Relaxed surfaces of GeNi9 (P4/mmm)

Miller indices refer to the conventional cell with roughly a = 3.5 Å, c = 34.9 Å. A slab's termination, or an adsorbate's site, needn't be the most stable one. Unless it was free, the lattice is the bulk crystal's, which may come from another functional.

A (001) slab (4 Ge and 36 Ni atoms, net moment 19.4 μB), relaxed in r2SCAN with the first 28 atoms held:
40
Lattice="3.5044 0 0 0 3.5044 0 0 0 47.1541" pbc="T T F"
Ni 0 0 12.156
Ni 1.752 1.752 12.169
Ni 1.752 0 13.888
Ni 0 1.752 13.888
Ni 0 0 15.613
Ni 1.752 1.752 15.61
Ni 1.752 0 17.335
Ni 0 1.752 17.335
Ni 0 0 19.058
Ni 1.752 1.752 19.061
Ni 1.752 0 20.783
Ni 0 1.752 20.783
Ni 0 0 22.515
Ni 1.752 1.752 22.502
Ni 1.752 0 24.235
Ni 0 1.752 24.235
Ni 0 0 25.932
Ni 1.752 1.752 25.969
Ni 1.752 0 27.681
Ni 0 1.752 27.681
Ge 0 0 29.458
Ni 1.752 1.752 29.474
Ni 1.752 0 31.245
Ni 0 1.752 31.245
Ge 0 0 33.03
Ni 1.752 1.752 33.03
Ni 1.752 0 34.811
Ni 0 1.752 34.811
Ni 1.752 0 7.043
Ni 0 1.752 7.043
Ni 0 0 8.695
Ni 1.752 1.752 8.695
Ni 1.752 0 10.438
Ni 0 1.752 10.438
Ge 0 0 36.575
Ni 1.752 1.752 36.605
Ni 1.752 0 38.385
Ni 0 1.752 38.385
Ge 0 0 40.12
Ni 1.752 1.752 40.15
